Relaxed surfaces of PtNi (P-3m1)

Miller indices refer to the conventional cell with roughly a = 2.7 Å, c = 12.7 Å. A slab's termination, or an adsorbate's site, needn't be the most stable one. Unless it was free, the lattice is the bulk crystal's, which may come from another functional.

A (0001) slab (6 Ni and 6 Pt atoms, net moment 0.1 μB), relaxed in r2SCAN with the first 6 atoms held:
12
Lattice="2.6784 0 0 -1.3392 2.3195 0 0 0 37.6157" pbc="T T F"
Pt 0 1.546 5.879
Ni 1.339 0.773 7.961
Ni 0 0 9.872
Ni 0 1.546 11.796
Pt 1.339 0.773 13.883
Pt 0 0 16.333
Pt 0 1.546 18.774
Ni 1.339 0.773 20.858
Ni 0 0 22.773
Ni 0 1.546 24.7
Pt 1.339 0.773 26.772
Pt 0 0 29.232

A (0001) slab with H2O added as an adsorbate (2 H, 42 Ni, 1 O and 42 Pt atoms), relaxed in r2SCAN with the first 42 atoms held:
87
Lattice="-1.3392 6.9586 0 -6.6959 2.3195 0 0 0 37.6157" pbc="T T F"
Pt -2.678 1.546 5.879
Pt -6.696 3.866 5.879
Pt -4.018 3.866 5.879
Pt -1.339 3.866 5.879
Pt -5.357 6.185 5.879
Pt -2.678 6.185 5.879
Pt -6.696 8.505 5.879
Ni -1.339 0.773 7.961
Ni -5.357 3.093 7.961
Ni -2.678 3.093 7.961
Ni -6.696 5.412 7.961
Ni -4.018 5.412 7.961
Ni -1.339 5.412 7.961
Ni -5.357 7.732 7.961
Ni 0 0 9.872
Ni -4.018 2.32 9.872
Ni -1.339 2.32 9.872
Ni -5.357 4.639 9.872
Ni -2.678 4.639 9.872
Ni -6.696 6.959 9.872
Ni -4.018 6.959 9.872
Ni -2.678 1.546 11.796
Ni -6.696 3.866 11.796
Ni -4.018 3.866 11.796
Ni -1.339 3.866 11.796
Ni -5.357 6.185 11.796
Ni -2.678 6.185 11.796
Ni -6.696 8.505 11.796
Pt -1.339 0.773 13.883
Pt -5.357 3.093 13.883
Pt -2.678 3.093 13.883
Pt -6.696 5.412 13.883
Pt -4.018 5.412 13.883
Pt -1.339 5.412 13.883
Pt -5.357 7.732 13.883
Pt 0 0 16.333
Pt -4.018 2.32 16.333
Pt -1.339 2.32 16.333
Pt -5.357 4.639 16.333
Pt -2.678 4.639 16.333
Pt -6.696 6.959 16.333
Pt -4.018 6.959 16.333
Pt -2.677 1.545 18.776
Pt -6.694 3.866 18.777
Pt -4.016 3.865 18.776
Pt -1.337 3.865 18.777
Pt -5.355 6.185 18.777
Pt -2.677 6.185 18.776
Pt -6.694 8.504 18.776
Ni -1.337 0.772 20.86
Ni -5.354 3.092 20.86
Ni -2.677 3.09 20.861
Ni -6.694 5.412 20.863
Ni -4.015 5.412 20.86
Ni -1.339 5.411 20.861
Ni -5.356 7.732 20.86
Ni -6.689 2.318 22.778
Ni -4.017 2.319 22.779
Ni -1.34 2.316 22.78
Ni -5.351 4.637 22.779
Ni -2.681 4.634 22.778
Ni -6.696 6.962 22.779
Ni -4.018 6.963 22.777
Ni -2.68 1.549 24.713
Ni -6.687 3.857 24.706
Ni -4.018 3.857 24.714
Ni -1.345 3.863 24.706
Ni -5.352 6.193 24.704
Ni -2.677 6.184 24.701
Ni -6.69 8.509 24.713
Pt -1.337 0.772 26.772
Pt -5.356 3.092 26.803
Pt -2.675 3.094 26.796
Pt -6.694 5.411 26.756
Pt -4.017 5.413 26.771
Pt -1.34 5.411 26.771
Pt -5.355 7.729 26.794
Pt -0.022 0.008 29.232
Pt -4.032 2.335 29.216
Pt -1.339 2.334 29.232
Pt -5.376 4.66 29.222
Pt -2.689 4.662 29.234
Pt -6.711 6.961 29.228
Pt -4.019 6.964 29.233
O -3.897 2.228 31.666
H -2.953 2.437 31.711
H -5.273 8.221 31.722

A (0001) slab with H2O added as an adsorbate (2 H, 42 Ni, 1 O and 42 Pt atoms, net moment 0.3 μB), relaxed in r2SCAN with the first 42 atoms held:
87
Lattice="-1.3392 6.9586 0 -6.6959 2.3195 0 0 0 37.6157" pbc="T T F"
Pt 0 0 5.865
Pt -4.018 2.32 5.865
Pt -1.339 2.32 5.865
Pt -5.357 4.639 5.865
Pt -2.678 4.639 5.865
Pt -6.696 6.959 5.865
Pt -4.018 6.959 5.865
Pt -1.339 0.773 8.326
Pt -5.357 3.093 8.326
Pt -2.678 3.093 8.326
Pt -6.696 5.412 8.326
Pt -4.018 5.412 8.326
Pt -1.339 5.412 8.326
Pt -5.357 7.732 8.326
Ni -2.678 1.546 10.397
Ni -6.696 3.866 10.397
Ni -4.018 3.866 10.397
Ni -1.339 3.866 10.397
Ni -5.357 6.185 10.397
Ni -2.678 6.185 10.397
Ni -6.696 8.505 10.397
Ni 0 0 12.321
Ni -4.018 2.32 12.321
Ni -1.339 2.32 12.321
Ni -5.357 4.639 12.321
Ni -2.678 4.639 12.321
Ni -6.696 6.959 12.321
Ni -4.018 6.959 12.321
Ni -1.339 0.773 14.245
Ni -5.357 3.093 14.245
Ni -2.678 3.093 14.245
Ni -6.696 5.412 14.245
Ni -4.018 5.412 14.245
Ni -1.339 5.412 14.245
Ni -5.357 7.732 14.245
Pt -2.678 1.546 16.333
Pt -6.696 3.866 16.333
Pt -4.018 3.866 16.333
Pt -1.339 3.866 16.333
Pt -5.357 6.185 16.333
Pt -2.678 6.185 16.333
Pt -6.696 8.505 16.333
Pt -6.695 2.322 18.776
Pt -4.017 2.322 18.776
Pt -1.339 2.322 18.776
Pt -5.356 4.642 18.776
Pt -2.678 4.641 18.776
Pt -6.695 6.961 18.776
Pt -4.017 6.961 18.776
Pt -1.338 0.778 21.218
Pt -5.356 3.097 21.219
Pt -2.677 3.098 21.218
Pt -6.695 5.417 21.219
Pt -4.016 5.417 21.218
Pt -1.338 5.417 21.218
Pt -5.356 7.736 21.217
Ni -2.677 1.552 23.299
Ni -6.695 3.871 23.298
Ni -4.017 3.871 23.299
Ni -1.338 3.87 23.299
Ni -5.356 6.19 23.299
Ni -2.677 6.191 23.299
Ni -6.695 8.51 23.299
Ni -6.694 2.323 25.23
Ni -4.019 2.324 25.23
Ni -1.341 2.326 25.229
Ni -5.355 4.645 25.229
Ni -2.678 4.645 25.229
Ni -6.693 6.963 25.23
Ni -4.016 6.967 25.23
Ni -1.321 0.789 27.143
Ni -5.372 3.108 27.143
Ni -2.68 3.099 27.135
Ni -6.695 5.398 27.144
Ni -4.019 5.421 27.134
Ni -1.337 5.414 27.134
Ni -5.354 7.735 27.137
Pt -2.681 1.554 29.219
Pt -6.695 3.875 29.246
Pt -4.013 3.872 29.219
Pt -1.34 3.875 29.217
Pt -5.353 6.194 29.218
Pt -2.68 6.188 29.218
Pt -6.694 8.506 29.218
H -0.754 0.781 31.891
H -5.927 3.118 31.895
O -6.695 3.702 31.887

A (0001) slab with NH3 added as an adsorbate (3 H, 1 N, 42 Ni and 42 Pt atoms, net moment 0.2 μB), relaxed in r2SCAN with the first 42 atoms held:
88
Lattice="-1.3392 6.9586 0 -6.6959 2.3195 0 0 0 37.6157" pbc="T T F"
Pt -2.678 1.546 5.879
Pt -6.696 3.866 5.879
Pt -4.018 3.866 5.879
Pt -1.339 3.866 5.879
Pt -5.357 6.185 5.879
Pt -2.678 6.185 5.879
Pt -6.696 8.505 5.879
Ni -1.339 0.773 7.961
Ni -5.357 3.093 7.961
Ni -2.678 3.093 7.961
Ni -6.696 5.412 7.961
Ni -4.018 5.412 7.961
Ni -1.339 5.412 7.961
Ni -5.357 7.732 7.961
Ni 0 0 9.872
Ni -4.018 2.32 9.872
Ni -1.339 2.32 9.872
Ni -5.357 4.639 9.872
Ni -2.678 4.639 9.872
Ni -6.696 6.959 9.872
Ni -4.018 6.959 9.872
Ni -2.678 1.546 11.796
Ni -6.696 3.866 11.796
Ni -4.018 3.866 11.796
Ni -1.339 3.866 11.796
Ni -5.357 6.185 11.796
Ni -2.678 6.185 11.796
Ni -6.696 8.505 11.796
Pt -1.339 0.773 13.883
Pt -5.357 3.093 13.883
Pt -2.678 3.093 13.883
Pt -6.696 5.412 13.883
Pt -4.018 5.412 13.883
Pt -1.339 5.412 13.883
Pt -5.357 7.732 13.883
Pt 0 0 16.333
Pt -4.018 2.32 16.333
Pt -1.339 2.32 16.333
Pt -5.357 4.639 16.333
Pt -2.678 4.639 16.333
Pt -6.696 6.959 16.333
Pt -4.018 6.959 16.333
Pt -2.679 1.547 18.776
Pt -6.696 3.866 18.776
Pt -4.017 3.866 18.777
Pt -1.339 3.866 18.776
Pt -5.357 6.185 18.777
Pt -2.679 6.186 18.777
Pt -6.696 8.505 18.775
Ni -1.341 0.775 20.861
Ni -5.356 3.091 20.859
Ni -2.676 3.093 20.861
Ni -6.696 5.41 20.861
Ni -4.018 5.412 20.862
Ni -1.338 5.413 20.859
Ni -5.358 7.732 20.859
Ni -6.697 2.328 22.779
Ni -4.009 2.316 22.779
Ni -1.339 2.32 22.782
Ni -5.36 4.633 22.781
Ni -2.671 4.639 22.781
Ni -6.703 6.953 22.779
Ni -4.021 6.965 22.781
Ni -2.666 1.555 24.723
Ni -6.71 3.872 24.723
Ni -4.015 3.857 24.696
Ni -1.338 3.85 24.723
Ni -5.366 6.188 24.696
Ni -2.672 6.192 24.696
Ni -6.696 8.505 24.697
Pt -4.018 5.412 26.737
Pt -1.339 0.769 26.824
Pt -5.354 3.091 26.766
Pt -2.682 3.094 26.824
Pt -6.693 5.414 26.824
Pt -1.339 5.415 26.766
Pt -5.359 7.73 26.766
Pt -4.038 2.31 29.242
Pt -5.334 4.643 29.224
Pt -2.693 4.656 29.224
Pt -4.025 6.937 29.224
Pt -6.694 6.981 29.242
Pt -8.016 9.265 29.242
Pt -1.339 2.32 29.26
N -1.339 2.32 31.353
H -1.559 1.381 31.67
H -2.042 2.979 31.67
H -7.112 4.918 31.67
